Relaxed crystal structures

SeBr2 (Fdd2), relaxed in r2SCAN+rVV10:
{"group": "Fdd2", "cell": {"a": 14.96, "b": 12.585, "c": 3.98}, "sites": [["Se", "8a", 0, 0, 0], ["Br", "16b", 0.0641, 0.8729, 0.3664]]}

SeBr2 (Pbcn), relaxed in r2SCAN+rVV10:
{"group": "Pbcn", "cell": {"a": 4.22, "b": 7.59, "c": 11.007}, "sites": [["Se", "4c", 0, 0.9452, 0.25], ["Br", "8d", 0.2276, 0.1466, 0.1077]]}

Se3Br2 (C2), relaxed in r2SCAN+rVV10:
{"group": "C2", "cell": {"a": 7.106, "b": 4.139, "c": 10.285, "beta": 103.95}, "sites": [["Se", "2a", 0, 0, 0], ["Se", "4c", 0.2066, 0.6738, 0.1666], ["Br", "4c", 0.0761, 0.7565, 0.3559]]}

Se6Br2 (C2), relaxed in r2SCAN+rVV10:
{"group": "C2", "cell": {"a": 7.375, "b": 4.154, "c": 15.024, "beta": 98.43}, "sites": [["Se", "4c", 0.0356, 0, 0.1715], ["Se", "4c", 0.0659, 0.3295, 0.7184], ["Se", "4c", 0.1302, 0.349, 0.0573], ["Br", "4c", 0.1654, 0.2672, 0.4081]]}

Se6Br2 (C2), relaxed in r2SCAN:
{"group": "C2", "cell": {"a": 8.878, "b": 4.29, "c": 14.439, "beta": 102.9}, "sites": [["Se", "4c", 0.031, 0, 0.1762], ["Se", "4c", 0.0616, 0.3134, 0.7195], ["Se", "4c", 0.1112, 0.3294, 0.0618], ["Br", "4c", 0.1495, 0.4227, 0.4076]]}
